Relaxed point defects in Sc2S3 (Fddd)

Each is one defect in a periodic cell, named by the atoms that it adds and removes. Nearby atoms may have rearranged, and its site needn't be the most stable one. Unless it was free, the lattice is the bulk crystal's, which may come from another functional.

Ba in place of one Sc atom (BaS36Sc23, charge -1), loosely relaxed in r2SCAN:
60
Lattice="0 -10.4178 0 0 -5.2089 11.0604 -11.1209 -5.2089 0" pbc="T T T"
Ba -10.189 -14.318 0.858
Sc -6.481 -9.098 0.921
Sc -2.78 -3.915 0.922
S -2.715 -11.764 0.992
S -6.555 -11.669 0.988
S -6.443 -6.537 0.975
S -2.822 -6.477 0.969
S -10.07 -11.395 1.079
S -10.314 -6.826 1.074
Sc -4.639 -11.713 2.704
S -4.667 -9.106 2.721
S -4.598 -3.905 2.717
S -8.208 -9.084 2.808
Sc -8.355 -6.512 2.757
Sc -4.629 -6.506 2.793
Sc -0.913 -6.503 2.754
S -1.055 -3.93 2.807
Sc -8.344 -11.694 2.873
Sc -0.918 -11.735 2.87
S -8.24 -14.298 3.08
S -1.025 -9.137 3.077
S -10.119 -16.896 4.608
S -10.272 -11.751 4.608
S -2.873 -11.804 4.557
S -6.398 -11.636 4.561
Sc -6.423 -9.092 4.597
S -6.505 -6.545 4.558
S -2.759 -6.477 4.561
Sc -2.838 -3.929 4.592
Sc -10.194 -14.324 4.661
Sc -8.301 -16.889 6.445
S -4.665 -14.271 6.442
Sc -4.633 -11.712 6.431
S -4.597 -9.153 6.443
S -8.233 -9.03 6.428
Sc -0.964 -6.538 6.447
S -1.029 -3.976 6.426
S -8.411 -14.34 6.564
S -0.851 -9.086 6.565
Sc -10.196 -9.114 8.102
Sc -2.872 -14.388 8.239
Sc -6.508 -14.268 8.242
Sc -2.755 -9.164 8.245
Sc -6.391 -9.045 8.242
S -10.112 -16.921 8.297
S -6.508 -16.854 8.275
S -2.858 -11.76 8.278
S -10.275 -11.721 8.302
S -6.41 -11.672 8.277
S -2.76 -6.577 8.275
Sc -10.191 -14.324 8.378
S -1.004 -14.435 9.811
S -8.262 -8.999 9.807
Sc -8.3 -16.883 10.124
S -8.264 -14.332 10.092
S -4.707 -14.268 10.063
Sc -4.635 -11.717 10.127
S -4.558 -9.164 10.065
S -0.999 -9.104 10.089
Sc -0.97 -6.554 10.126

Ba in place of one Sc atom (BaS36Sc23, charge +1), loosely relaxed in r2SCAN:
60
Lattice="0 -10.4178 0 0 -5.2089 11.0604 -11.1209 -5.2089 0" pbc="T T T"
Sc -10.191 -14.323 0.783
S -10.026 -11.733 0.838
S -10.364 -6.496 0.836
S -6.341 -6.655 0.997
S -2.924 -6.369 0.996
S -6.374 -11.797 1.071
S -2.886 -11.643 1.077
Sc -6.139 -9.206 1.068
Sc -3.115 -3.815 1.066
S -8.353 -14.369 2.579
S -0.913 -9.068 2.579
Sc -8.365 -6.588 2.576
Sc -0.905 -6.435 2.582
Sc -8.279 -11.733 2.744
Sc -0.986 -11.705 2.749
S -8.19 -9.158 2.654
S -1.074 -3.863 2.657
Sc -4.637 -11.721 2.898
Sc -4.633 -6.509 2.919
S -4.563 -9.107 3.001
S -4.699 -3.916 2.993
Sc -10.193 -14.327 4.234
S -10.155 -16.91 4.38
S -10.229 -11.742 4.377
S -6.661 -6.54 4.52
S -2.606 -6.483 4.524
S -2.776 -11.763 4.628
S -6.496 -11.681 4.628
Sc -6.554 -9.113 4.606
Sc -2.712 -3.911 4.606
Sc -8.481 -16.969 6.385
S -8.376 -9.112 6.408
Sc -0.777 -6.465 6.383
S -0.889 -3.901 6.405
S -9.126 -14.302 6.516
S -4.489 -14.261 6.477
Sc -4.635 -11.715 6.453
S -4.775 -9.167 6.476
S -0.142 -9.131 6.517
S -6.527 -17.036 8.09
S -2.735 -6.404 8.087
Sc -2.633 -14.129 8.235
Sc -6.63 -9.318 8.236
Sc -10.195 -9.111 8.221
S -6.427 -11.918 8.273
S -2.839 -11.526 8.27
S -9.974 -17.081 8.363
Sc -6.074 -14.517 8.383
S -10.409 -11.561 8.363
Sc -3.182 -8.93 8.376
Ba -10.183 -14.32 9.428
Sc -8.053 -17.143 10.126
S -4.358 -14.265 10.126
S -0.9 -14.2 10.056
Sc -4.632 -11.719 10.147
S -8.365 -9.239 10.054
S -4.901 -9.172 10.122
Sc -1.217 -6.295 10.126
S -7.6 -14.652 10.233
S -1.658 -8.79 10.226

Mn in place of one Sc atom (MnS36Sc23, charge +4, atomic moments summing to 2.3 μB), relaxed in r2SCAN:
60
Lattice="0 -10.4178 0 0 -5.2089 11.0604 -11.1209 -5.2089 0" pbc="T T T"
Mn -10.191 -14.323 0.919
Sc -6.48 -9.122 0.906
S -10.224 -6.278 0.947
Sc -2.775 -3.903 0.907
S -10.16 -11.94 0.955
S -2.705 -11.752 0.977
S -6.557 -11.687 0.974
S -6.426 -6.554 0.977
S -2.837 -6.467 0.972
S -8.534 -14.329 2.59
S -0.727 -9.106 2.584
Sc -4.632 -11.721 2.704
S -8.298 -9.114 2.746
Sc -8.327 -6.539 2.699
Sc -0.938 -6.484 2.7
S -0.964 -3.901 2.749
Sc -8.339 -11.696 2.818
Sc -0.926 -11.736 2.818
S -4.704 -9.123 2.775
Sc -4.632 -6.508 2.82
S -4.557 -3.899 2.769
S -10.137 -16.88 4.541
S -10.256 -11.769 4.536
S -2.829 -11.751 4.544
S -6.564 -6.547 4.543
S -2.708 -6.476 4.549
Sc -10.195 -14.325 4.632
S -6.441 -11.689 4.55
Sc -6.502 -9.119 4.628
Sc -2.775 -3.901 4.625
Sc -8.341 -16.937 6.44
Sc -4.629 -11.714 6.439
Sc -0.915 -6.487 6.439
S -8.391 -14.369 6.476
S -4.545 -14.276 6.528
S -4.716 -9.153 6.525
S -8.282 -9.079 6.541
S -0.867 -9.053 6.484
S -0.978 -3.926 6.526
Sc -6.482 -14.334 8.238
Sc -2.785 -9.098 8.239
S -6.569 -16.952 8.308
S -10.131 -16.921 8.295
Sc -10.19 -14.318 8.345
S -10.257 -11.72 8.297
S -6.422 -11.722 8.301
S -2.843 -11.711 8.304
Sc -10.198 -9.116 8.278
S -2.7 -6.478 8.302
Sc -2.763 -14.293 8.381
Sc -6.497 -9.132 8.384
S -8.289 -14.37 10.086
S -4.69 -14.287 10.086
S -4.574 -9.148 10.094
S -0.976 -9.052 10.08
Sc -0.92 -6.482 10.148
Sc -8.355 -16.935 10.15
S -0.798 -14.334 10.186
Sc -4.635 -11.715 10.153
S -8.478 -9.088 10.181

Mn in place of one Sc atom (MnS36Sc23, charge +2, atomic moments summing to 2.3 μB), relaxed in r2SCAN:
60
Lattice="0 -10.4178 0 0 -5.2089 11.0604 -11.1209 -5.2089 0" pbc="T T T"
Mn -10.189 -14.318 0.929
Sc -6.478 -9.118 0.909
Sc -2.782 -3.896 0.909
S -10.154 -11.942 0.957
S -2.705 -11.754 0.979
S -6.56 -11.679 0.977
S -6.426 -6.555 0.98
S -2.84 -6.46 0.976
S -10.231 -6.278 0.954
S -8.534 -14.326 2.597
S -0.728 -9.109 2.594
Sc -4.634 -11.718 2.705
S -8.299 -9.117 2.745
Sc -8.33 -6.54 2.704
Sc -0.939 -6.479 2.702
S -0.965 -3.9 2.747
Sc -8.333 -11.693 2.821
Sc -0.928 -11.742 2.819
S -4.705 -9.119 2.776
Sc -4.632 -6.51 2.818
S -4.56 -3.9 2.771
S -10.132 -16.878 4.54
S -10.257 -11.772 4.535
S -6.437 -11.687 4.548
S -2.83 -11.749 4.542
S -6.565 -6.549 4.542
S -2.704 -6.47 4.546
Sc -10.193 -14.325 4.637
Sc -6.496 -9.118 4.622
Sc -2.776 -3.9 4.621
Sc -8.345 -16.936 6.447
Sc -4.631 -11.71 6.449
Sc -0.917 -6.485 6.447
S -8.393 -14.368 6.477
S -4.548 -14.269 6.528
S -4.717 -9.152 6.521
S -8.28 -9.074 6.538
S -0.869 -9.054 6.487
S -0.983 -3.93 6.525
Sc -6.486 -14.336 8.242
Sc -2.789 -9.1 8.243
S -6.563 -16.954 8.303
S -10.127 -16.923 8.294
Sc -10.188 -14.32 8.343
S -10.257 -11.721 8.297
S -6.421 -11.729 8.299
S -2.845 -11.71 8.303
Sc -10.199 -9.113 8.276
S -2.703 -6.485 8.3
Sc -2.761 -14.3 8.375
Sc -6.492 -9.139 8.375
Sc -8.346 -16.939 10.139
S -8.288 -14.377 10.086
S -4.693 -14.281 10.082
S -4.573 -9.149 10.091
S -0.978 -9.053 10.078
Sc -0.922 -6.487 10.14
S -0.795 -14.341 10.179
Sc -4.634 -11.714 10.15
S -8.475 -9.085 10.172

Mn in place of one Sc atom (MnS36Sc23, atomic moments summing to 3.8 μB), relaxed in r2SCAN:
60
Lattice="0 -10.4178 0 0 -5.2089 11.0604 -11.1209 -5.2089 0" pbc="T T T"
Sc -6.495 -9.12 0.916
Sc -2.769 -3.897 0.914
Mn -10.188 -14.32 1.007
S -10.148 -11.955 0.973
S -2.719 -11.757 0.981
S -6.548 -11.677 0.975
S -6.425 -6.556 0.977
S -2.841 -6.459 0.973
S -10.235 -6.268 0.97
S -8.411 -14.316 2.742
Sc -4.637 -11.713 2.707
S -8.296 -9.114 2.744
S -0.843 -9.114 2.731
Sc -8.326 -6.48 2.71
Sc -0.941 -6.53 2.708
S -0.968 -3.899 2.743
Sc -8.329 -11.737 2.816
Sc -0.93 -11.695 2.815
S -4.706 -9.109 2.765
Sc -4.632 -6.506 2.815
S -4.558 -3.898 2.762
S -10.131 -16.876 4.538
S -10.256 -11.769 4.535
S -2.837 -11.763 4.542
S -6.431 -11.676 4.545
S -6.548 -6.556 4.548
S -2.718 -6.467 4.547
Sc -10.191 -14.322 4.624
Sc -6.501 -9.116 4.608
Sc -2.766 -3.905 4.608
Sc -8.346 -16.933 6.446
Sc -4.633 -11.714 6.448
Sc -0.92 -6.499 6.443
S -8.396 -14.37 6.501
S -4.559 -14.27 6.509
S -4.706 -9.16 6.51
S -8.286 -9.068 6.506
S -0.868 -9.06 6.5
S -0.979 -3.945 6.505
Sc -6.479 -14.328 8.241
Sc -2.787 -9.102 8.24
S -10.127 -16.925 8.295
S -6.554 -16.931 8.288
Sc -10.192 -14.321 8.346
S -10.262 -11.717 8.295
S -6.421 -11.725 8.293
S -2.846 -11.706 8.293
Sc -10.195 -9.112 8.27
S -2.711 -6.5 8.286
Sc -2.757 -14.306 8.362
Sc -6.507 -9.123 8.361
Sc -8.334 -16.973 10.131
S -8.292 -14.395 10.085
S -0.858 -14.351 10.088
S -4.698 -14.278 10.08
Sc -4.634 -11.719 10.141
S -4.57 -9.159 10.081
S -8.411 -9.082 10.091
S -0.976 -9.038 10.08
Sc -0.935 -6.459 10.131

Mn in place of one Sc atom (MnS36Sc23, charge -2, atomic moments summing to 4 μB), relaxed in r2SCAN:
60
Lattice="0 -10.4178 0 0 -5.2089 11.0604 -11.1209 -5.2089 0" pbc="T T T"
Sc -10.188 -14.329 0.915
Sc -6.506 -9.121 0.894
Sc -2.745 -3.911 0.893
S -10.146 -11.764 0.984
S -2.715 -11.764 0.978
S -6.558 -11.678 0.974
S -6.429 -6.552 0.977
S -10.245 -6.472 0.981
S -2.845 -6.477 0.972
Sc -4.636 -11.723 2.694
Sc -8.339 -6.509 2.716
Sc -0.936 -6.516 2.713
S -4.559 -3.908 2.746
S -8.412 -14.327 2.773
Sc -8.339 -11.727 2.816
Sc -0.923 -11.72 2.813
S -8.274 -9.117 2.763
S -4.707 -9.118 2.756
S -0.854 -9.116 2.762
Sc -4.631 -6.514 2.817
S -0.991 -3.907 2.776
S -10.134 -16.9 4.548
S -10.256 -11.769 4.546
S -2.843 -11.771 4.544
S -6.423 -11.686 4.544
S -6.542 -6.561 4.548
S -2.723 -6.477 4.549
Sc -10.198 -14.338 4.641
Sc -6.487 -9.123 4.609
Sc -2.792 -3.921 4.609
Sc -4.629 -11.708 6.445
Sc -8.353 -16.913 6.46
S -8.384 -14.371 6.494
S -4.574 -14.272 6.511
S -4.69 -9.152 6.508
S -8.264 -9.067 6.506
S -0.873 -9.053 6.502
Sc -0.901 -6.508 6.464
S -1.001 -3.941 6.506
Sc -6.532 -14.309 8.242
Sc -10.196 -9.114 8.239
Sc -2.739 -9.126 8.244
S -10.132 -16.952 8.278
S -6.559 -16.917 8.3
Mn -10.181 -14.337 8.296
S -10.255 -11.688 8.285
S -6.421 -11.703 8.287
S -2.847 -11.735 8.297
Sc -6.477 -9.099 8.348
S -2.709 -6.52 8.29
Sc -2.781 -14.339 8.351
Sc -8.384 -16.899 10.119
S -8.285 -14.365 10.083
S -0.868 -14.376 10.089
S -4.697 -14.275 10.075
Sc -4.638 -11.714 10.137
S -4.566 -9.16 10.078
S -8.394 -9.061 10.083
S -0.981 -9.075 10.082
Sc -0.891 -6.537 10.117

Mn in place of one Sc atom (MnS36Sc23, charge -1, atomic moments summing to 4.6 μB), relaxed in r2SCAN:
60
Lattice="0 -10.4178 0 0 -5.2089 11.0604 -11.1209 -5.2089 0" pbc="T T T"
Sc -10.192 -14.322 0.913
Sc -6.509 -9.117 0.896
Sc -2.753 -3.904 0.897
S -10.142 -11.764 0.985
S -2.708 -11.764 0.977
S -6.559 -11.676 0.973
S -6.425 -6.553 0.979
S -10.246 -6.463 0.981
S -2.841 -6.469 0.975
Sc -4.636 -11.72 2.69
Sc -8.339 -6.507 2.715
Sc -0.933 -6.515 2.716
S -8.409 -14.324 2.767
Sc -8.338 -11.724 2.813
Sc -0.926 -11.717 2.815
S -8.276 -9.116 2.77
S -4.702 -9.116 2.757
S -0.856 -9.116 2.766
Sc -4.632 -6.511 2.815
S -4.564 -3.906 2.754
S -0.989 -3.906 2.773
S -10.134 -16.887 4.548
S -10.255 -11.768 4.546
S -2.848 -11.77 4.541
S -6.422 -11.676 4.543
S -6.546 -6.562 4.545
S -2.723 -6.466 4.547
Sc -10.193 -14.327 4.64
Sc -6.48 -9.115 4.612
Sc -2.787 -3.912 4.612
Sc -4.633 -11.716 6.449
Sc -8.358 -16.912 6.466
S -8.388 -14.374 6.49
S -4.574 -14.272 6.512
S -4.69 -9.161 6.51
S -8.263 -9.06 6.508
S -0.873 -9.061 6.495
Sc -0.905 -6.523 6.468
S -1.001 -3.956 6.505
Sc -6.537 -14.319 8.238
Sc -10.195 -9.118 8.244
Sc -2.732 -9.126 8.239
S -10.136 -16.962 8.278
S -6.555 -16.925 8.298
Mn -10.189 -14.332 8.295
S -10.251 -11.693 8.28
S -6.421 -11.714 8.292
S -2.846 -11.733 8.294
S -2.711 -6.521 8.294
Sc -2.78 -14.341 8.351
Sc -6.479 -9.106 8.351
Sc -8.386 -16.901 10.11
S -8.281 -14.368 10.087
S -0.87 -14.382 10.092
S -4.705 -14.275 10.071
Sc -4.634 -11.719 10.136
S -4.56 -9.164 10.077
S -8.395 -9.06 10.087
S -0.985 -9.075 10.083
Sc -0.884 -6.542 10.109

Mn in place of one Sc atom (MnS36Sc23, charge +1, atomic moments summing to 3 μB), relaxed in r2SCAN:
60
Lattice="0 -10.4178 0 0 -5.2089 11.0604 -11.1209 -5.2089 0" pbc="T T T"
Mn -10.209 -14.315 0.949
Sc -6.489 -9.117 0.913
Sc -2.798 -3.89 0.911
S -10.163 -11.943 0.962
S -2.719 -11.753 0.984
S -6.57 -11.672 0.979
S -6.435 -6.556 0.982
S -2.855 -6.451 0.977
S -10.247 -6.268 0.959
S -8.544 -14.316 2.601
S -0.748 -9.107 2.599
Sc -4.647 -11.712 2.702
S -8.316 -9.114 2.744
Sc -8.342 -6.535 2.705
Sc -0.95 -6.468 2.703
S -0.971 -3.892 2.746
Sc -8.341 -11.685 2.823
Sc -0.943 -11.742 2.822
S -4.714 -9.11 2.781
Sc -4.643 -6.504 2.82
S -4.575 -3.896 2.777
S -10.142 -16.873 4.537
S -10.269 -11.769 4.535
S -6.444 -11.681 4.547
S -2.845 -11.747 4.543
S -6.579 -6.546 4.541
S -2.712 -6.465 4.543
Sc -10.204 -14.32 4.639
Sc -6.508 -9.112 4.623
Sc -2.786 -3.899 4.621
Sc -8.362 -16.933 6.458
S -8.407 -14.365 6.482
S -4.557 -14.265 6.525
Sc -4.644 -11.71 6.469
S -4.73 -9.153 6.523
S -8.294 -9.068 6.536
S -0.88 -9.051 6.486
Sc -0.926 -6.483 6.459
S -0.995 -3.93 6.532
Sc -6.496 -14.334 8.244
Sc -2.8 -9.094 8.244
S -10.146 -16.925 8.297
S -6.569 -16.945 8.3
Sc -10.202 -14.319 8.345
S -10.264 -11.717 8.301
S -6.441 -11.73 8.299
S -2.848 -11.699 8.304
Sc -10.209 -9.111 8.283
S -2.72 -6.483 8.3
Sc -2.773 -14.294 8.377
Sc -6.512 -9.134 8.377
Sc -8.355 -16.939 10.133
S -8.297 -14.375 10.085
S -4.707 -14.275 10.084
Sc -4.647 -11.712 10.139
S -4.583 -9.15 10.09
S -0.991 -9.049 10.08
Sc -0.937 -6.485 10.134
S -0.814 -14.345 10.175
S -8.476 -9.077 10.165

Co in place of one Sc atom (CoS36Sc23), relaxed in r2SCAN:
60
Lattice="0 -10.4178 0 0 -5.2089 11.0604 -11.1209 -5.2089 0" pbc="T T T"
Sc -6.489 -9.12 0.916
Sc -2.776 -3.896 0.916
Co -10.191 -14.321 0.962
S -10.147 -11.996 0.961
S -2.719 -11.759 0.979
S -6.545 -11.674 0.975
S -6.418 -6.558 0.979
S -2.846 -6.458 0.975
S -10.238 -6.228 0.958
S -8.571 -14.318 2.567
S -0.693 -9.113 2.566
Sc -4.634 -11.714 2.715
S -8.305 -9.118 2.74
Sc -8.349 -6.5 2.684
Sc -0.918 -6.513 2.682
S -0.96 -3.897 2.741
Sc -8.342 -11.715 2.799
Sc -0.917 -11.716 2.8
S -4.706 -9.11 2.781
Sc -4.63 -6.506 2.823
S -4.56 -3.9 2.777
S -10.135 -16.879 4.539
S -10.252 -11.767 4.536
S -6.439 -11.687 4.547
S -2.828 -11.748 4.544
S -6.569 -6.55 4.537
S -2.697 -6.468 4.541
Sc -10.193 -14.322 4.601
Sc -6.51 -9.117 4.616
Sc -2.759 -3.9 4.615
Sc -8.351 -16.94 6.457
S -8.394 -14.373 6.483
S -4.535 -14.27 6.531
Sc -4.631 -11.716 6.459
S -4.729 -9.16 6.53
S -8.29 -9.073 6.529
S -0.871 -9.057 6.486
Sc -0.911 -6.492 6.458
S -0.974 -3.938 6.525
Sc -6.479 -14.348 8.243
Sc -2.789 -9.084 8.246
S -10.137 -16.923 8.295
S -6.563 -16.949 8.303
Sc -10.191 -14.321 8.341
S -10.246 -11.718 8.297
S -6.425 -11.737 8.298
S -2.84 -11.694 8.3
Sc -10.195 -9.114 8.312
S -2.703 -6.482 8.301
Sc -2.73 -14.297 8.395
Sc -6.532 -9.136 8.394
S -8.286 -14.382 10.082
S -4.694 -14.279 10.086
Sc -4.633 -11.716 10.14
S -4.576 -9.153 10.089
S -0.979 -9.051 10.08
Sc -8.365 -16.959 10.155
S -0.803 -14.348 10.176
S -8.467 -9.084 10.173
Sc -0.902 -6.473 10.154

Co in place of one Sc atom (CoS36Sc23, charge +2, atomic moments summing to 1.7 μB), loosely relaxed in r2SCAN:
60
Lattice="0 -10.4178 0 0 -5.2089 11.0604 -11.1209 -5.2089 0" pbc="T T T"
Sc -6.479 -9.122 0.907
Sc -2.779 -3.895 0.905
Co -10.224 -14.3 0.959
S -10.161 -11.994 0.958
S -2.707 -11.75 0.988
S -6.558 -11.682 0.972
S -6.43 -6.554 0.981
S -2.84 -6.459 0.972
S -10.247 -6.217 0.973
S -8.587 -14.327 2.537
S -0.692 -9.107 2.542
Sc -4.638 -11.712 2.709
S -8.301 -9.119 2.739
Sc -8.341 -6.543 2.693
Sc -0.941 -6.471 2.689
S -0.962 -3.897 2.747
Sc -0.924 -11.753 2.825
Sc -8.332 -11.694 2.81
S -4.706 -9.113 2.775
Sc -4.632 -6.506 2.818
S -4.555 -3.894 2.77
S -10.133 -16.883 4.543
S -10.258 -11.79 4.521
S -2.831 -11.751 4.544
S -6.444 -11.693 4.545
S -6.571 -6.55 4.536
S -2.7 -6.477 4.544
Sc -10.187 -14.338 4.644
Sc -6.496 -9.122 4.624
Sc -2.774 -3.907 4.628
Sc -8.344 -16.939 6.445
Sc -0.913 -6.485 6.45
S -8.387 -14.37 6.473
S -4.54 -14.268 6.535
Sc -4.634 -11.711 6.451
S -4.717 -9.154 6.524
S -8.281 -9.074 6.533
S -0.871 -9.053 6.481
S -0.978 -3.932 6.533
Sc -6.48 -14.34 8.249
Sc -2.79 -9.09 8.246
S -6.565 -16.952 8.301
S -10.129 -16.917 8.295
Sc -10.189 -14.318 8.341
S -10.255 -11.718 8.304
S -6.421 -11.729 8.301
S -2.845 -11.704 8.304
Sc -10.185 -9.105 8.29
S -2.693 -6.476 8.306
Sc -2.753 -14.294 8.386
Sc -6.504 -9.136 8.382
Sc -8.355 -16.949 10.139
S -8.291 -14.378 10.084
S -4.687 -14.286 10.089
Sc -4.637 -11.718 10.149
S -4.573 -9.153 10.094
S -0.97 -9.057 10.078
S -0.765 -14.342 10.202
S -8.464 -9.083 10.166
Sc -0.911 -6.487 10.159

Co in place of one Sc atom (CoS36Sc23, charge +4), relaxed in r2SCAN:
60
Lattice="0 -10.4178 0 0 -5.2089 11.0604 -11.1209 -5.2089 0" pbc="T T T"
S -6.623 -11.713 0.944
Sc -6.495 -9.119 0.895
S -6.451 -6.552 0.949
S -2.813 -6.477 0.946
Sc -2.76 -3.906 0.901
S -2.655 -11.74 0.951
S -10.161 -11.991 1.128
S -10.228 -6.238 1.122
Co -10.195 -14.329 1.317
Sc -4.636 -11.725 2.644
S -8.479 -14.314 2.672
S -4.678 -9.124 2.688
S -0.792 -9.129 2.68
Sc -8.292 -6.542 2.733
Sc -0.972 -6.481 2.736
S -4.594 -3.904 2.687
S -8.287 -9.11 2.756
Sc -4.632 -6.513 2.762
S -0.976 -3.91 2.763
Sc -0.934 -11.767 2.873
Sc -8.339 -11.663 2.875
S -2.87 -11.77 4.524
S -6.407 -11.669 4.527
Sc -6.425 -9.105 4.535
S -6.503 -6.549 4.548
Sc -2.856 -3.916 4.533
S -10.112 -16.865 4.575
S -10.279 -11.781 4.577
S -2.767 -6.474 4.551
Sc -10.199 -14.317 4.669
Sc -8.274 -16.914 6.441
Sc -4.632 -11.712 6.419
Sc -0.987 -6.515 6.442
S -8.38 -14.353 6.472
S -4.666 -14.287 6.454
S -8.18 -9.075 6.498
S -4.6 -9.135 6.451
S -0.886 -9.081 6.478
S -1.082 -3.942 6.484
Sc -10.2 -9.111 7.886
S -10.144 -16.953 8.224
Sc -2.977 -14.333 8.215
S -10.254 -11.692 8.234
Sc -6.285 -9.093 8.216
Sc -10.196 -14.313 8.307
Sc -6.54 -14.282 8.26
S -2.833 -11.771 8.293
S -6.436 -11.662 8.293
Sc -2.731 -9.149 8.262
S -6.618 -16.955 8.406
S -2.658 -6.477 8.399
S -8.348 -14.364 10.089
S -4.706 -14.285 10.055
Sc -4.634 -11.712 10.129
S -4.56 -9.149 10.064
S -0.919 -9.071 10.084
Sc -8.463 -16.882 10.182
Sc -0.821 -6.544 10.187
S -9.143 -19.548 10.335
S -0.149 -14.3 10.336

Co in place of one Sc atom (CoS36Sc23, charge -2, atomic moments summing to 2 μB), loosely relaxed in r2SCAN:
60
Lattice="0 -10.4178 0 0 -5.2089 11.0604 -11.1209 -5.2089 0" pbc="T T T"
Sc -6.514 -9.114 0.902
Sc -2.752 -3.895 0.902
S -10.137 -11.959 0.963
S -6.534 -11.681 0.961
S -2.73 -11.747 0.959
S -6.42 -6.549 0.955
S -2.845 -6.46 0.954
S -10.247 -6.267 0.963
Co -10.195 -14.327 1.577
Sc -0.889 -6.604 2.638
Sc -8.376 -6.404 2.638
Sc -4.632 -11.722 2.704
S -8.277 -9.111 2.725
S -4.72 -9.117 2.742
S -4.545 -3.912 2.744
S -0.988 -3.906 2.724
Sc -8.377 -11.779 2.756
Sc -0.888 -11.647 2.754
Sc -4.634 -6.513 2.809
S -8.268 -14.31 2.921
S -1.003 -9.12 2.916
S -10.127 -16.886 4.522
Sc -10.197 -14.32 4.532
S -10.26 -11.756 4.524
S -2.843 -11.778 4.525
S -6.424 -11.654 4.525
S -6.549 -6.566 4.528
S -2.721 -6.446 4.525
Sc -6.526 -9.11 4.59
Sc -2.738 -3.902 4.591
Sc -8.345 -16.926 6.427
Sc -4.631 -11.713 6.411
Sc -0.918 -6.503 6.427
S -8.417 -14.373 6.529
S -4.574 -14.266 6.493
S -4.688 -9.161 6.492
S -8.299 -9.057 6.487
S -0.849 -9.055 6.531
S -0.963 -3.953 6.49
Sc -6.495 -14.332 8.23
Sc -2.774 -9.099 8.232
S -10.126 -16.93 8.293
S -6.559 -16.922 8.278
Sc -2.746 -14.324 8.34
S -10.259 -11.714 8.294
S -6.411 -11.729 8.273
S -2.854 -11.704 8.276
Sc -10.19 -9.114 8.33
Sc -6.515 -9.107 8.337
S -2.704 -6.51 8.279
Sc -10.192 -14.323 8.366
S -0.919 -14.34 10.034
S -8.338 -9.097 10.028
S -8.291 -14.406 10.091
S -4.702 -14.271 10.059
Sc -4.635 -11.716 10.124
S -4.566 -9.161 10.063
S -0.975 -9.029 10.089
Sc -8.359 -17.015 10.156
Sc -0.907 -6.42 10.158

Co in place of one Sc atom (CoS36Sc23, charge -1, atomic moments summing to 2.8 μB), loosely relaxed in r2SCAN:
60
Lattice="0 -10.4178 0 0 -5.2089 11.0604 -11.1209 -5.2089 0" pbc="T T T"
Sc -6.494 -9.117 0.904
Sc -2.77 -3.895 0.901
S -10.139 -11.989 0.976
S -2.719 -11.752 0.974
S -6.55 -11.678 0.971
S -6.422 -6.551 0.962
S -2.841 -6.46 0.958
S -10.249 -6.251 0.973
Co -10.205 -14.327 1.441
Sc -4.636 -11.714 2.701
S -8.292 -9.111 2.73
Sc -8.348 -6.462 2.672
Sc -0.918 -6.544 2.674
S -4.56 -3.901 2.749
S -0.973 -3.909 2.73
Sc -8.353 -11.725 2.8
Sc -0.912 -11.711 2.795
S -4.703 -9.107 2.75
Sc -4.631 -6.506 2.805
S -8.354 -14.315 2.855
S -0.917 -9.124 2.852
S -10.127 -16.879 4.534
S -10.263 -11.757 4.535
S -2.841 -11.773 4.533
S -6.426 -11.669 4.534
S -6.549 -6.559 4.528
S -2.718 -6.464 4.53
Sc -10.194 -14.318 4.624
Sc -6.502 -9.112 4.596
Sc -2.762 -3.911 4.599
Sc -8.336 -16.928 6.441
Sc -4.632 -11.713 6.435
Sc -0.926 -6.497 6.439
S -8.412 -14.366 6.521
S -4.572 -14.267 6.482
S -4.688 -9.158 6.479
S -8.288 -9.055 6.474
S -0.852 -9.059 6.524
S -0.973 -3.95 6.475
Sc -6.486 -14.332 8.232
Sc -2.781 -9.095 8.233
S -10.126 -16.926 8.287
S -6.546 -16.925 8.277
Sc -2.749 -14.317 8.333
S -10.259 -11.72 8.288
S -6.418 -11.73 8.275
S -2.848 -11.7 8.277
Sc -10.191 -9.114 8.301
Sc -6.509 -9.111 8.33
S -2.717 -6.504 8.276
Sc -10.19 -14.323 8.373
S -0.912 -14.342 10.024
S -8.345 -9.092 10.016
Sc -8.345 -17.01 10.137
S -8.281 -14.41 10.092
S -4.701 -14.275 10.065
Sc -4.635 -11.717 10.12
S -4.565 -9.158 10.068
S -0.984 -9.025 10.087
Sc -0.921 -6.425 10.138

Co in place of one Sc atom (CoS36Sc23, charge +1, atomic moments summing to 0.7 μB), loosely relaxed in r2SCAN:
60
Lattice="0 -10.4178 0 0 -5.2089 11.0604 -11.1209 -5.2089 0" pbc="T T T"
Co -10.206 -14.317 0.944
Sc -6.485 -9.12 0.912
Sc -2.78 -3.893 0.908
S -10.16 -11.997 0.953
S -6.549 -11.677 0.977
S -2.715 -11.75 0.98
S -6.421 -6.56 0.977
S -2.844 -6.455 0.976
S -10.235 -6.22 0.961
S -8.584 -14.328 2.549
S -0.678 -9.104 2.549
Sc -4.637 -11.714 2.71
S -8.298 -9.121 2.744
Sc -8.349 -6.511 2.683
Sc -0.918 -6.5 2.678
S -0.965 -3.894 2.744
Sc -8.354 -11.723 2.797
Sc -0.911 -11.722 2.803
S -4.708 -9.114 2.781
Sc -4.634 -6.507 2.818
S -4.555 -3.898 2.777
S -10.13 -16.881 4.545
S -10.257 -11.77 4.536
S -2.826 -11.754 4.539
S -6.446 -11.683 4.544
S -6.571 -6.549 4.534
S -2.697 -6.471 4.536
Sc -10.181 -14.328 4.604
Sc -6.504 -9.116 4.625
Sc -2.763 -3.906 4.625
Sc -8.348 -16.941 6.448
Sc -4.635 -11.711 6.446
Sc -0.916 -6.485 6.445
S -8.394 -14.373 6.48
S -4.532 -14.267 6.537
S -4.732 -9.155 6.536
S -8.289 -9.074 6.534
S -0.863 -9.052 6.484
S -0.972 -3.932 6.527
Sc -6.479 -14.346 8.245
Sc -2.787 -9.089 8.243
S -6.575 -16.955 8.309
S -10.128 -16.921 8.295
Sc -10.189 -14.322 8.347
S -10.254 -11.724 8.297
S -6.418 -11.738 8.3
S -2.849 -11.7 8.3
Sc -10.194 -9.113 8.314
S -2.688 -6.48 8.309
Sc -2.729 -14.295 8.398
Sc -6.53 -9.14 8.402
S -8.286 -14.388 10.084
S -4.691 -14.282 10.087
S -4.574 -9.152 10.09
S -0.979 -9.043 10.081
Sc -8.369 -16.967 10.164
S -0.801 -14.335 10.177
Sc -4.633 -11.717 10.152
S -8.47 -9.092 10.177
Sc -0.893 -6.465 10.166
